Relaxed structures: Fm-3m Ca(100) on I4/mcm CuAl2(101)

6 cells of Ca(100) on 4 of CuAl2(101), with [011] along [10-1]; the film is strained by +1.7% and −2.4% in the plane and +0.3% along its normal. The learned potential PET-MAD placed the film on the substrate, for up to three pairs of terminations. DFT then relaxed up to 6 Å on each side of the interface, with the rest of the substrate held and the rest of the film rigid, and the same atoms of each slab alone.

The interface (Al56Ca30Cu28), relaxed in r2SCAN+rVV10:
114
Lattice="6.0455 4.721 0 -7.3734 9.442 0 0 0 38.4" pbc="T T F"
Al -2.728 3.752 6.742
Al 2.138 3.752 6.742
Al -6.415 8.473 6.742
Al -1.549 8.473 6.742
Cu -1.914 6.087 6.938
Cu 2.953 6.087 6.938
Cu -5.6 10.808 6.938
Cu -0.734 10.808 6.938
Al -0.638 1.976 7.314
Al -4.325 6.697 7.314
Al 0.542 6.697 7.314
Al -3.145 11.418 7.314
Al -0.714 4.458 8.503
Al 4.152 4.459 8.503
Al -4.4 9.18 8.503
Al 0.466 9.18 8.503
Cu -3.172 5.085 8.859
Cu 1.694 5.085 8.859
Cu -6.858 9.806 8.859
Cu -1.992 9.806 8.859
Al 1.701 2.562 9.217
Al -1.986 7.283 9.217
Al 2.88 7.283 9.217
Al -0.806 12.004 9.217
Al -0.789 1.953 10.369
Al -4.475 6.674 10.369
Al 0.391 6.674 10.369
Al -3.296 11.395 10.369
Cu 0.468 4.157 10.732
Cu -3.219 8.878 10.732
Cu 1.647 8.878 10.732
Cu -2.039 13.599 10.732
Al -1.961 4.833 11.057
Al 2.905 4.833 11.057
Al -5.648 9.554 11.057
Al -0.782 9.554 11.057
Al 1.695 2.533 12.242
Al -1.992 7.254 12.242
Al 2.874 7.254 12.242
Al -0.813 11.975 12.242
Cu -0.738 3.224 12.582
Cu 4.128 3.224 12.582
Cu -4.425 7.944 12.582
Cu 0.441 7.945 12.582
Al 0.521 5.417 12.922
Al 5.388 5.417 12.922
Al -3.165 10.138 12.922
Al 1.701 10.138 12.922
Al -2.003 4.822 14.138
Al 2.861 4.811 14.093
Al -0.823 9.542 14.1
Al -5.679 9.552 14.094
Cu -0.749 7.012 14.435
Cu 4.133 7.043 14.446
Cu 0.424 11.731 14.424
Cu 2.922 2.287 14.452
Al 0.506 2.988 14.834
Al -3.171 7.707 14.785
Al 1.693 7.7 14.789
Al -2.018 12.414 14.774
Al 0.474 5.41 16.014
Al 5.361 5.419 15.953
Al -3.194 10.132 16.019
Al 1.642 10.135 16.004
Cu 2.936 6.04 16.248
Cu -1.955 6.062 16.333
Cu -0.76 10.803 16.311
Cu -5.624 10.796 16.36
Al -5.615 8.283 16.552
Al -0.685 8.342 16.608
Al -1.813 3.592 16.735
Al 2.904 3.573 16.662
Al -2.094 12.42 17.619
Al 1.795 7.578 17.681
Al -3.203 7.671 17.665
Al 0.485 2.872 17.982
Cu 1.644 5.068 18.215
Cu -6.922 9.755 18.169
Cu -3.438 5.234 18.267
Cu -1.94 9.935 18.268
Al 4.112 5.782 18.445
Al -0.683 6.273 18.459
Al -4.467 9.834 18.524
Al 0.288 8.878 19.269
Ca 0.25 11.838 19.601
Ca 3.339 3.08 20.102
Ca -1.875 3.876 20.231
Ca -2.373 8.398 20.64
Ca 1.256 6.136 20.804
Ca 0.281 0.884 20.858
Ca 1.021 9.232 22.906
Ca -1.579 12.045 23.329
Ca -4.469 9.518 23.446
Ca 0.777 3.427 23.494
Ca 3.689 5.94 23.51
Ca -1.708 6.404 23.558
Ca 0.314 0.651 26.199
Ca 3.337 3.011 26.199
Ca -2.144 3.798 26.199
Ca 0.879 6.158 26.199
Ca -4.602 6.945 26.199
Ca -1.579 9.306 26.199
Ca 0.598 3.401 28.969
Ca 3.62 5.762 28.969
Ca -1.86 6.549 28.969
Ca 1.163 8.909 28.969
Ca -4.318 9.696 28.969
Ca -1.295 12.056 28.969
Ca 0.32 0.645 31.664
Ca 3.342 3.005 31.664
Ca -2.138 3.792 31.664
Ca 0.885 6.152 31.664
Ca -4.596 6.939 31.664
Ca -1.573 9.3 31.664

The strained slab of Fm-3m Ca(100) alone (Ca30), relaxed in r2SCAN+rVV10:
30
Lattice="6.0455 4.721 0 -7.3734 9.442 0 0 0 24" pbc="T T F"
Ca 0.312 0.645 6.535
Ca 3.334 3.006 6.535
Ca -2.146 3.793 6.535
Ca 0.877 6.153 6.535
Ca -4.604 6.94 6.535
Ca -1.581 9.3 6.535
Ca 0.59 3.402 9.23
Ca 3.612 5.762 9.23
Ca -1.868 6.549 9.23
Ca 1.155 8.909 9.23
Ca -4.326 9.696 9.23
Ca -1.303 12.057 9.23
Ca 0.306 0.651 12
Ca 3.328 3.012 12
Ca -2.152 3.799 12
Ca 0.871 6.159 12
Ca -4.61 6.946 12
Ca -1.587 9.306 12
Ca 0.589 3.402 14.77
Ca 3.612 5.763 14.77
Ca -1.868 6.549 14.77
Ca 1.154 8.91 14.77
Ca -4.326 9.697 14.77
Ca -1.304 12.057 14.77
Ca 0.311 0.645 17.465
Ca 3.334 3.006 17.465
Ca -2.146 3.793 17.465
Ca 0.876 6.153 17.465
Ca -4.604 6.94 17.465
Ca -1.582 9.301 17.465
